Relaxed point defects in Zr5Ti7O24 (Pc)

Each is one defect in a periodic cell, named by the atoms that it adds and removes. Nearby atoms may have rearranged, and its site needn't be the most stable one. Unless it was free, the lattice is the bulk crystal's, which may come from another functional.

Mo in place of one Zr atom (MoO96Ti28Zr19, charge +1, atomic moments summing to 0.9 μB), relaxed in HSE06:
144
Lattice="-10.7032 0 0.0163 -5.3497 0 -10.0206 0 -14.3918 0" pbc="T T T"
Zr -10.688 -13.237 -10.008
O -12.435 -7.354 -9.815
O -7.074 -7.352 -9.823
O -15.114 -7.037 -9.816
O -9.766 -7.027 -9.824
O -14.934 -11.925 -9.447
O -6.911 -2.452 -9.396
O -12.25 -2.45 -9.384
O -9.514 -11.773 -9.344
O -11.381 -9.516 -9.212
O -6.035 -9.53 -9.225
O -14.05 -4.859 -9.194
O -8.7 -4.856 -9.212
O -12.194 -12.037 -8.994
O -6.801 -12.027 -8.995
O -14.864 -2.317 -8.986
O -9.496 -2.321 -8.976
O -13.958 -9.616 -8.753
O -8.612 -9.522 -8.734
O -11.268 -4.751 -8.73
O -5.92 -4.753 -8.739
O -5.782 -14.264 -8.461
O -8.486 -0.064 -8.456
O -13.786 -0.134 -8.363
O -11.144 -14.269 -8.277
Ti -12.745 -8.356 -8.152
Ti -4.713 -6.02 -8.16
Ti -7.365 -8.31 -8.143
Ti -10.064 -6.023 -8.146
Zr -10.316 -10.685 -7.78
Zr -4.973 -10.729 -7.809
Zr -12.998 -3.633 -7.83
Zr -7.67 -3.619 -7.835
Ti -7.469 -13.159 -7.569
Ti -12.78 -13.183 -7.548
Ti -10.104 -1.2 -7.492
Ti -4.75 -1.216 -7.525
O -11.062 -7.352 -7.314
O -5.705 -7.351 -7.314
O -13.738 -7.03 -7.316
O -8.383 -7.001 -7.316
O -13.971 -11.899 -6.929
O -8.603 -11.89 -6.893
O -5.972 -2.41 -6.859
O -11.33 -2.404 -6.828
O -12.137 -9.504 -6.702
O -6.774 -9.516 -6.716
O -9.483 -4.876 -6.687
O -4.135 -4.896 -6.693
O -11.363 -11.965 -6.46
O -5.99 -12 -6.503
O -14.1 -2.381 -6.526
O -8.725 -2.358 -6.508
O -9.538 -9.577 -6.211
O -4.194 -9.608 -6.243
O -12.246 -4.772 -6.239
O -6.896 -4.763 -6.248
O -7.041 -14.11 -5.991
O -12.413 -14.053 -5.884
O -9.772 -0.115 -5.875
O -4.428 -0.13 -5.926
Ti -5.424 -8.356 -5.651
Ti -10.785 -8.329 -5.636
Ti -13.453 -6.041 -5.645
Ti -8.099 -6.022 -5.639
Zr -13.178 -10.79 -5.337
Zr -7.829 -10.755 -5.317
Zr -10.539 -3.657 -5.274
Zr -5.197 -3.666 -5.288
Ti -5.432 -13.18 -5.073
Ti -10.785 -13.172 -5.032
Zr -13.383 -1.164 -5.015
Zr -8.023 -1.135 -4.987
O -12.441 -7.365 -4.804
O -7.092 -7.368 -4.816
O -4.401 -7.065 -4.811
O -9.756 -7.038 -4.798
O -4.212 -11.954 -4.408
O -9.572 -11.926 -4.401
O -12.194 -2.605 -4.328
O -6.85 -2.607 -4.338
O -11.362 -9.528 -4.197
O -6.025 -9.544 -4.208
O -8.709 -4.866 -4.189
O -3.356 -4.89 -4.203
O -6.816 -12.082 -4.006
O -4.143 -2.376 -3.964
O -12.148 -12.043 -3.923
O -9.511 -2.351 -3.935
O -8.598 -9.631 -3.717
O -3.235 -9.649 -3.75
O -5.931 -4.855 -3.723
O -11.279 -4.848 -3.713
O -5.826 -14.341 -3.468
O -11.153 -14.306 -3.402
O -8.497 -0.101 -3.253
O -3.13 -0.112 -3.296
Ti -2.028 -8.382 -3.155
Ti -7.38 -8.358 -3.144
Ti -10.046 -6.062 -3.126
Ti -4.694 -6.07 -3.145
Zr -10.313 -10.765 -2.832
Zr -4.957 -10.77 -2.843
Zr -7.646 -3.669 -2.757
Zr -2.296 -3.692 -2.789
Ti -4.78 -1.222 -2.555
Ti -7.41 -13.187 -2.508
Ti -2.082 -13.209 -2.51
Ti -10.122 -1.208 -2.527
O -11.052 -7.392 -2.299
O -5.709 -7.388 -2.31
O -3.02 -7.057 -2.3
O -8.376 -7.038 -2.292
O -8.598 -11.93 -1.897
O -5.937 -2.494 -1.873
O -3.259 -11.963 -1.837
O -11.286 -2.46 -1.848
O -6.792 -9.517 -1.691
O -1.433 -9.547 -1.706
O -9.447 -4.864 -1.684
O -4.104 -4.898 -1.694
O -6.017 -12.034 -1.533
O -3.33 -2.423 -1.458
O -11.337 -12.089 -1.444
O -8.695 -2.332 -1.445
O -9.561 -9.637 -1.225
O -4.207 -9.618 -1.247
O -6.868 -4.795 -1.193
O -1.514 -4.801 -1.212
O -7.105 -14.258 -0.872
O -1.726 -14.244 -0.862
O -4.376 -0.307 -0.936
O -9.771 -0.176 -0.798
Ti -10.767 -8.367 -0.633
Ti -5.419 -8.355 -0.635
Ti -2.754 -6.052 -0.635
Ti -8.104 -6.049 -0.618
Zr -7.831 -10.743 -0.327
Zr -2.528 -10.695 -0.266
Zr -10.515 -3.619 -0.303
Zr -5.145 -3.627 -0.316
Mo -0.078 -13.235 -0.013
Ti -8.085 -1.191 0.01
Ti -2.767 -1.224 -0.04

Mo in place of one Zr atom (MoO96Ti28Zr19, atomic moments summing to 1.9 μB), relaxed in HSE06:
144
Lattice="-10.7032 0 0.0163 -5.3497 0 -10.0206 0 -14.3918 0" pbc="T T T"
O -12.435 -7.35 -9.817
O -7.078 -7.343 -9.822
O -15.116 -7.034 -9.82
O -9.77 -7.025 -9.824
O -14.942 -11.864 -9.429
O -9.519 -11.776 -9.359
O -12.256 -2.446 -9.393
O -6.9 -2.444 -9.392
O -11.375 -9.51 -9.205
O -6.039 -9.524 -9.226
O -14.043 -4.867 -9.192
O -8.694 -4.855 -9.206
O -12.198 -12.035 -8.994
O -6.815 -12.031 -9.01
O -14.85 -2.346 -8.961
O -9.493 -2.322 -8.974
O -13.96 -9.591 -8.75
O -8.61 -9.524 -8.742
O -5.915 -4.751 -8.743
O -11.266 -4.745 -8.732
O -13.777 -0.147 -8.362
O -8.464 -0.081 -8.438
O -11.134 -14.266 -8.28
O -5.739 -14.267 -8.306
Ti -12.738 -8.347 -8.154
Ti -4.71 -6.019 -8.164
Ti -7.365 -8.313 -8.145
Ti -10.063 -6.015 -8.147
Zr -4.966 -10.751 -7.837
Zr -10.31 -10.694 -7.789
Zr -13.007 -3.608 -7.837
Zr -7.656 -3.615 -7.829
Ti -12.782 -13.189 -7.553
Ti -7.435 -13.185 -7.562
Ti -10.102 -1.202 -7.495
Ti -4.75 -1.205 -7.524
O -5.703 -7.351 -7.319
O -11.059 -7.346 -7.312
O -13.736 -7.027 -7.318
O -8.383 -7.002 -7.318
O -13.967 -11.908 -6.917
O -8.59 -11.897 -6.908
O -11.324 -2.406 -6.832
O -5.975 -2.423 -6.847
O -12.138 -9.502 -6.703
O -6.789 -9.502 -6.708
O -9.483 -4.876 -6.685
O -4.141 -4.902 -6.69
O -11.354 -11.975 -6.481
O -5.992 -11.989 -6.492
O -14.087 -2.397 -6.488
O -8.727 -2.365 -6.506
O -4.197 -9.611 -6.251
O -9.543 -9.583 -6.219
O -12.249 -4.767 -6.245
O -6.894 -4.767 -6.248
O -12.408 -14.066 -5.901
O -7.056 -14.09 -5.941
O -9.774 -0.123 -5.878
O -4.424 -0.14 -5.876
Ti -5.419 -8.361 -5.658
Ti -13.45 -6.031 -5.65
Ti -10.784 -8.335 -5.639
Ti -8.096 -6.028 -5.642
Zr -13.187 -10.78 -5.345
Zr -7.823 -10.769 -5.335
Zr -10.533 -3.654 -5.268
Zr -5.183 -3.654 -5.297
Ti -5.43 -13.184 -5.066
Ti -10.787 -13.175 -5.048
Zr -13.377 -1.156 -4.995
Zr -8.032 -1.147 -4.981
O -12.44 -7.361 -4.809
O -7.088 -7.361 -4.816
O -4.399 -7.066 -4.813
O -9.753 -7.044 -4.802
O -9.573 -11.933 -4.412
O -4.218 -11.948 -4.405
O -12.186 -2.609 -4.327
O -6.839 -2.603 -4.334
O -11.368 -9.525 -4.2
O -6.014 -9.537 -4.206
O -8.704 -4.872 -4.19
O -3.347 -4.891 -4.201
O -12.173 -12.055 -3.978
O -6.812 -12.07 -3.994
O -9.498 -2.362 -3.929
O -4.13 -2.383 -3.944
O -3.238 -9.643 -3.752
O -8.581 -9.631 -3.737
O -11.276 -4.851 -3.716
O -5.924 -4.852 -3.729
O -11.16 -14.313 -3.421
O -5.819 -14.332 -3.444
O -8.499 -0.104 -3.252
O -3.119 -0.114 -3.274
Ti -2.034 -8.375 -3.162
Ti -4.694 -6.069 -3.15
Ti -7.378 -8.366 -3.147
Ti -10.042 -6.067 -3.13
Zr -10.315 -10.769 -2.841
Zr -4.964 -10.772 -2.845
Zr -7.646 -3.673 -2.763
Zr -2.291 -3.689 -2.785
Ti -7.418 -13.182 -2.508
Ti -2.055 -13.177 -2.518
Ti -10.127 -1.189 -2.503
Ti -4.77 -1.214 -2.549
O -11.057 -7.386 -2.305
O -5.707 -7.387 -2.311
O -3.022 -7.052 -2.302
O -8.376 -7.04 -2.296
O -8.598 -11.927 -1.897
O -11.295 -2.471 -1.854
O -5.936 -2.49 -1.875
O -3.259 -11.952 -1.849
O -6.804 -9.514 -1.683
O -1.451 -9.523 -1.701
O -9.454 -4.876 -1.682
O -4.11 -4.896 -1.692
O -11.31 -12.069 -1.561
O -6.023 -12.034 -1.534
O -8.695 -2.371 -1.445
O -3.329 -2.425 -1.447
O -9.567 -9.619 -1.239
O -4.216 -9.618 -1.249
O -6.869 -4.796 -1.198
O -1.516 -4.801 -1.21
O -7.121 -14.251 -0.868
O -4.384 -0.315 -0.918
O -1.749 -14.224 -0.846
O -9.799 -0.273 -0.811
Ti -10.774 -8.364 -0.637
Ti -5.425 -8.357 -0.637
Ti -8.107 -6.049 -0.622
Ti -2.76 -6.047 -0.634
Zr -7.868 -10.75 -0.312
Zr -2.527 -10.696 -0.278
Zr -10.511 -3.614 -0.309
Zr -5.153 -3.618 -0.317
Zr -5.352 -13.235 0.006
Mo -0.12 -13.237 -0.015
Ti -8.122 -1.187 -0.007
Ti -2.764 -1.223 -0.036

Mo in place of one Zr atom (MoO96Ti28Zr19, charge -1, atomic moments summing to 2.8 μB), relaxed in HSE06:
144
Lattice="-10.7032 0 0.0163 -5.3497 0 -10.0206 0 -14.3918 0" pbc="T T T"
O -12.433 -7.344 -9.815
O -7.081 -7.335 -9.823
O -15.116 -7.03 -9.822
O -9.772 -7.026 -9.821
O -14.853 -11.842 -9.397
O -9.496 -11.781 -9.359
O -6.895 -2.451 -9.394
O -12.256 -2.446 -9.404
O -11.366 -9.502 -9.195
O -6.025 -9.5 -9.218
O -14.032 -4.871 -9.187
O -8.687 -4.859 -9.199
O -12.146 -12.014 -8.969
O -6.786 -11.957 -8.96
O -14.843 -2.353 -8.96
O -9.498 -2.334 -8.973
O -13.957 -9.564 -8.744
O -8.602 -9.526 -8.742
O -11.262 -4.743 -8.737
O -5.909 -4.75 -8.746
O -8.465 -0.069 -8.455
O -13.783 -0.143 -8.364
O -11.134 -14.273 -8.29
O -5.771 -14.266 -8.239
Ti -12.728 -8.335 -8.151
Ti -4.708 -6.015 -8.165
Ti -7.358 -8.313 -8.141
Ti -10.062 -6.009 -8.147
Zr -4.945 -10.79 -7.876
Zr -10.308 -10.707 -7.793
Zr -13.006 -3.589 -7.85
Zr -7.647 -3.613 -7.831
Ti -12.78 -13.186 -7.559
Ti -7.422 -13.18 -7.562
Ti -10.102 -1.207 -7.505
Ti -4.748 -1.192 -7.526
O -11.057 -7.341 -7.306
O -5.701 -7.347 -7.321
O -13.734 -7.023 -7.316
O -8.382 -7.001 -7.319
O -13.956 -11.915 -6.892
O -8.595 -11.893 -6.901
O -11.323 -2.409 -6.835
O -5.975 -2.427 -6.847
O -12.144 -9.501 -6.698
O -6.816 -9.479 -6.685
O -9.49 -4.878 -6.679
O -4.15 -4.907 -6.684
O -11.345 -11.978 -6.482
O -5.992 -11.976 -6.478
O -14.083 -2.405 -6.481
O -8.723 -2.368 -6.514
O -4.206 -9.618 -6.253
O -12.252 -4.764 -6.251
O -6.894 -4.769 -6.251
O -9.552 -9.589 -6.219
O -12.407 -14.079 -5.922
O -7.075 -14.07 -5.921
O -9.776 -0.127 -5.888
O -4.426 -0.14 -5.864
Ti -5.416 -8.37 -5.664
Ti -13.448 -6.023 -5.651
Ti -10.787 -8.341 -5.638
Ti -8.091 -6.035 -5.642
Zr -13.194 -10.771 -5.34
Zr -7.826 -10.771 -5.337
Zr -10.529 -3.649 -5.263
Zr -5.18 -3.647 -5.304
Ti -10.789 -13.179 -5.052
Ti -5.434 -13.178 -5.063
Zr -13.374 -1.157 -4.991
Zr -8.036 -1.152 -4.985
O -12.44 -7.361 -4.809
O -7.087 -7.354 -4.808
O -9.752 -7.054 -4.803
O -4.4 -7.07 -4.813
O -9.583 -11.934 -4.404
O -4.229 -11.939 -4.391
O -12.185 -2.614 -4.332
O -6.835 -2.603 -4.34
O -11.371 -9.53 -4.194
O -6.008 -9.533 -4.197
O -8.697 -4.882 -4.188
O -3.338 -4.895 -4.196
O -12.196 -12.062 -4.006
O -6.817 -12.062 -3.987
O -9.485 -2.376 -3.934
O -4.13 -2.391 -3.947
O -8.58 -9.632 -3.739
O -3.242 -9.639 -3.746
O -11.271 -4.858 -3.723
O -5.92 -4.85 -3.735
O -11.174 -14.318 -3.442
O -5.826 -14.33 -3.438
O -8.498 -0.099 -3.267
O -3.138 -0.115 -3.285
Ti -2.033 -8.371 -3.161
Ti -4.695 -6.07 -3.156
Ti -7.375 -8.376 -3.141
Ti -10.038 -6.072 -3.132
Zr -10.321 -10.776 -2.828
Zr -4.971 -10.769 -2.835
Zr -7.648 -3.671 -2.773
Zr -2.284 -3.684 -2.781
Ti -4.772 -1.214 -2.559
Ti -7.425 -13.176 -2.504
Ti -2.059 -13.172 -2.529
Ti -10.12 -1.165 -2.487
O -11.06 -7.383 -2.309
O -5.705 -7.383 -2.308
O -3.024 -7.054 -2.302
O -8.377 -7.047 -2.294
O -8.604 -11.92 -1.898
O -11.296 -2.498 -1.869
O -5.942 -2.493 -1.885
O -3.268 -11.956 -1.841
O -6.806 -9.514 -1.677
O -1.457 -9.515 -1.694
O -9.462 -4.89 -1.679
O -4.117 -4.9 -1.689
O -11.345 -12.064 -1.59
O -6.022 -12.034 -1.529
O -8.69 -2.408 -1.443
O -3.338 -2.437 -1.45
O -9.572 -9.613 -1.24
O -4.215 -9.616 -1.243
O -6.872 -4.799 -1.205
O -1.517 -4.807 -1.21
O -1.769 -14.29 -0.905
O -7.114 -14.238 -0.862
O -9.76 -0.309 -0.863
O -4.396 -0.327 -0.92
Ti -10.774 -8.359 -0.635
Ti -5.431 -8.36 -0.637
Ti -8.109 -6.046 -0.625
Ti -2.766 -6.047 -0.632
Zr -7.89 -10.771 -0.278
Zr -2.515 -10.696 -0.274
Zr -10.509 -3.602 -0.319
Zr -5.162 -3.607 -0.323
Zr -5.338 -13.236 0.002
Mo -0.179 -13.248 -0.007
Ti -8.146 -1.171 -0.028
Ti -2.76 -1.223 -0.046

Mo in place of one Zr atom (MoO96Ti28Zr19, charge -2, atomic moments summing to 1.9 μB), loosely relaxed in HSE06:
144
Lattice="-10.7032 0 0.0163 -5.3497 0 -10.0206 0 -14.3918 0" pbc="T T T"
Mo -5.548 -13.234 -10.014
O -12.432 -7.338 -9.813
O -7.074 -7.321 -9.83
O -15.109 -7.022 -9.825
O -9.77 -7.033 -9.824
O -14.834 -11.853 -9.404
O -9.471 -11.802 -9.365
O -6.895 -2.465 -9.395
O -12.251 -2.439 -9.413
O -11.345 -9.49 -9.185
O -5.973 -9.431 -9.188
O -14.021 -4.875 -9.182
O -8.674 -4.881 -9.194
O -12.129 -12.008 -8.956
O -6.733 -11.856 -8.971
O -14.832 -2.364 -8.956
O -9.506 -2.386 -8.974
O -8.581 -9.519 -8.768
O -13.94 -9.574 -8.749
O -5.904 -4.753 -8.746
O -11.26 -4.747 -8.747
O -8.516 -0.173 -8.458
O -13.773 -0.153 -8.357
O -11.143 -14.268 -8.286
O -5.737 -14.297 -8.257
Ti -12.72 -8.342 -8.152
Ti -10.06 -6.012 -8.153
Ti -4.701 -6.016 -8.162
Ti -7.351 -8.314 -8.148
Zr -4.949 -10.794 -7.893
Zr -12.991 -3.584 -7.857
Zr -10.279 -10.724 -7.775
Zr -7.65 -3.619 -7.832
Ti -12.781 -13.185 -7.558
Ti -7.38 -13.177 -7.611
Ti -10.08 -1.2 -7.53
Ti -4.744 -1.201 -7.519
O -11.063 -7.333 -7.307
O -5.701 -7.328 -7.312
O -13.734 -7.028 -7.317
O -8.383 -7.001 -7.322
O -13.968 -11.92 -6.899
O -8.656 -11.809 -6.911
O -11.319 -2.417 -6.843
O -5.972 -2.446 -6.848
O -12.158 -9.489 -6.683
O -6.828 -9.458 -6.674
O -9.498 -4.885 -6.681
O -4.157 -4.916 -6.676
O -11.37 -11.967 -6.463
O -6.005 -11.954 -6.464
O -14.075 -2.415 -6.479
O -8.731 -2.38 -6.507
O -4.215 -9.617 -6.258
O -12.254 -4.769 -6.255
O -6.9 -4.774 -6.251
O -9.557 -9.55 -6.221
O -12.404 -14.079 -5.919
O -7.036 -14.099 -5.868
O -9.773 -0.12 -5.897
O -4.409 -0.148 -5.854
Ti -5.421 -8.373 -5.664
Ti -13.452 -6.02 -5.654
Ti -10.799 -8.332 -5.639
Ti -8.097 -6.043 -5.647
Zr -7.842 -10.805 -5.381
Zr -13.203 -10.782 -5.343
Zr -5.185 -3.656 -5.301
Zr -10.527 -3.644 -5.273
Ti -10.79 -13.179 -5.054
Ti -5.46 -13.195 -5.084
Zr -13.371 -1.16 -4.997
Zr -8.041 -1.146 -4.996
O -12.447 -7.355 -4.803
O -7.092 -7.349 -4.807
O -4.403 -7.07 -4.811
O -9.757 -7.047 -4.803
O -9.583 -11.942 -4.397
O -4.222 -11.94 -4.403
O -12.183 -2.614 -4.33
O -6.835 -2.599 -4.343
O -11.36 -9.521 -4.183
O -5.982 -9.499 -4.17
O -8.695 -4.883 -4.19
O -3.338 -4.896 -4.196
O -12.193 -12.062 -3.998
O -6.8 -12.042 -3.968
O -9.488 -2.383 -3.922
O -4.127 -2.396 -3.948
O -8.574 -9.638 -3.747
O -3.232 -9.644 -3.749
O -11.271 -4.855 -3.727
O -5.923 -4.851 -3.736
O -11.172 -14.316 -3.439
O -5.81 -14.311 -3.403
O -8.495 -0.102 -3.258
O -3.129 -0.128 -3.281
Ti -2.033 -8.369 -3.163
Ti -4.702 -6.082 -3.157
Ti -7.383 -8.388 -3.146
Ti -10.04 -6.066 -3.134
Zr -4.975 -10.789 -2.859
Zr -10.319 -10.775 -2.829
Zr -7.657 -3.667 -2.782
Zr -2.292 -3.686 -2.78
Ti -4.77 -1.217 -2.558
Ti -7.421 -13.175 -2.507
Ti -2.059 -13.182 -2.527
Ti -10.12 -1.166 -2.477
O -11.065 -7.374 -2.314
O -5.712 -7.372 -2.3
O -3.031 -7.06 -2.306
O -8.382 -7.047 -2.294
O -3.282 -11.966 -1.852
O -8.61 -11.921 -1.904
O -11.304 -2.493 -1.865
O -5.953 -2.493 -1.894
O -6.83 -9.497 -1.661
O -1.464 -9.499 -1.68
O -9.467 -4.886 -1.677
O -4.123 -4.909 -1.691
O -11.364 -12.045 -1.583
O -6.038 -12.017 -1.506
O -8.696 -2.402 -1.442
O -3.354 -2.45 -1.446
O -4.23 -9.625 -1.259
O -9.576 -9.613 -1.244
O -6.879 -4.795 -1.213
O -1.522 -4.807 -1.215
O -1.786 -14.276 -0.896
O -7.122 -14.23 -0.855
O -9.776 -0.308 -0.852
O -4.405 -0.338 -0.917
Ti -5.43 -8.372 -0.637
Ti -10.767 -8.348 -0.636
Ti -2.769 -6.051 -0.633
Ti -8.106 -6.049 -0.629
Zr -7.88 -10.782 -0.284
Zr -2.512 -10.71 -0.298
Zr -10.513 -3.604 -0.316
Zr -5.162 -3.613 -0.341
Zr -5.335 -13.238 0.006
Ti -8.153 -1.167 -0.023
Ti -2.769 -1.222 -0.018

Nb in place of one Ti atom (NbO96Ti27Zr20, atomic moments summing to 0.9 μB), loosely relaxed in r2SCAN:
144
Lattice="-10.7032 0 0.0163 -5.3497 0 -10.0206 0 -14.3918 0" pbc="T T T"
Zr -16.014 -13.266 -9.959
Zr -10.638 -13.262 -9.95
O -12.414 -7.34 -9.823
O -7.067 -7.337 -9.835
O -15.109 -7.021 -9.819
O -9.755 -7.022 -9.833
O -12.26 -2.469 -9.364
O -6.911 -2.453 -9.39
O -14.853 -11.767 -9.334
O -9.487 -11.763 -9.337
O -11.399 -9.523 -9.223
O -6.043 -9.519 -9.233
O -14.066 -4.839 -9.219
O -8.714 -4.842 -9.225
O -12.149 -12.011 -8.956
O -6.801 -12.007 -8.961
O -14.883 -2.33 -8.959
O -9.52 -2.327 -8.978
O -13.978 -9.504 -8.72
O -8.623 -9.512 -8.737
O -11.295 -4.763 -8.727
O -5.94 -4.754 -8.735
O -13.956 -0.005 -8.48
O -8.597 -0.003 -8.503
O -11.246 -14.316 -8.283
O -5.896 -14.314 -8.291
Ti -7.362 -8.306 -8.161
Ti -10.059 -6.014 -8.16
Ti -4.706 -6.017 -8.166
Ti -12.702 -8.297 -8.143
Zr -10.316 -10.686 -7.775
Zr -4.964 -10.686 -7.792
Zr -13.025 -3.626 -7.811
Zr -7.664 -3.635 -7.844
Ti -12.843 -13.174 -7.577
Ti -7.486 -13.166 -7.575
Ti -10.152 -1.216 -7.504
Ti -4.778 -1.201 -7.497
O -11.057 -7.349 -7.314
O -5.705 -7.343 -7.322
O -13.742 -6.99 -7.324
O -8.387 -6.996 -7.331
O -13.981 -11.876 -6.878
O -8.631 -11.873 -6.879
O -11.359 -2.431 -6.816
O -6.013 -2.399 -6.812
O -12.12 -9.503 -6.712
O -6.77 -9.501 -6.718
O -9.469 -4.87 -6.706
O -4.113 -4.854 -6.717
O -6.005 -11.953 -6.472
O -14.083 -2.352 -6.504
O -8.742 -2.382 -6.538
O -11.355 -11.948 -6.444
O -6.871 -4.773 -6.251
O -9.513 -9.574 -6.205
O -4.162 -9.575 -6.215
O -12.226 -4.785 -6.238
O -12.429 -14.058 -5.942
O -7.084 -14.042 -5.932
O -9.783 -0.133 -5.912
O -4.411 -0.114 -5.91
Ti -10.787 -8.345 -5.633
Ti -5.427 -8.345 -5.644
Ti -13.454 -6.036 -5.636
Ti -8.092 -6.036 -5.649
Zr -13.164 -10.777 -5.313
Zr -7.819 -10.753 -5.327
Zr -10.538 -3.687 -5.276
Zr -5.179 -3.669 -5.282
Ti -10.785 -13.17 -5.053
Ti -5.404 -13.156 -5.086
Zr -7.996 -1.187 -5.059
Zr -13.339 -1.142 -4.976
O -12.429 -7.371 -4.814
O -7.076 -7.365 -4.818
O -9.737 -7.051 -4.815
O -4.385 -7.045 -4.82
O -9.541 -11.97 -4.356
O -4.18 -11.937 -4.39
O -12.178 -2.622 -4.324
O -6.824 -2.615 -4.327
O -11.374 -9.549 -4.205
O -6.012 -9.526 -4.207
O -8.714 -4.879 -4.207
O -3.367 -4.872 -4.217
O -6.756 -11.99 -3.962
O -9.488 -2.417 -3.965
O -4.121 -2.395 -3.958
O -12.146 -12.054 -3.945
O -8.605 -9.635 -3.723
O -3.248 -9.637 -3.727
O -11.305 -4.879 -3.72
O -5.95 -4.866 -3.735
O -11.227 -14.376 -3.486
O -5.839 -14.348 -3.518
O -8.56 -0.184 -3.339
O -3.163 -0.1 -3.295
Ti -2.023 -8.375 -3.155
Ti -7.376 -8.377 -3.144
Ti -10.035 -6.078 -3.141
Ti -4.697 -6.07 -3.145
Zr -10.329 -10.779 -2.798
Zr -4.957 -10.775 -2.822
Zr -7.656 -3.683 -2.766
Zr -2.3 -3.697 -2.78
Ti -10.163 -1.252 -2.573
Ti -4.774 -1.232 -2.564
Nb -7.427 -13.246 -2.497
Ti -2.064 -13.199 -2.492
O -11.067 -7.393 -2.314
O -5.714 -7.393 -2.315
O -8.383 -7.047 -2.298
O -3.031 -7.044 -2.315
O -11.329 -2.509 -1.863
O -5.967 -2.503 -1.869
O -3.262 -11.957 -1.828
O -8.659 -11.875 -1.806
O -6.777 -9.542 -1.697
O -1.425 -9.54 -1.71
O -9.463 -4.896 -1.696
O -4.109 -4.882 -1.707
O -11.357 -12.064 -1.489
O -5.959 -12.047 -1.484
O -3.348 -2.433 -1.452
O -8.728 -2.455 -1.445
O -9.541 -9.587 -1.224
O -4.179 -9.608 -1.236
O -6.855 -4.813 -1.202
O -1.503 -4.813 -1.205
O -9.719 -0.28 -0.984
O -1.731 -14.287 -0.879
O -4.379 -0.308 -0.949
O -7.055 -14.312 -0.847
Ti -10.772 -8.354 -0.637
Ti -5.416 -8.363 -0.646
Ti -8.117 -6.047 -0.63
Ti -2.773 -6.049 -0.642
Zr -2.489 -10.717 -0.266
Zr -10.513 -3.629 -0.308
Zr -5.175 -3.613 -0.313
Zr -7.853 -10.691 -0.234
Ti -8.148 -1.243 -0.018
Ti -2.777 -1.216 -0.046
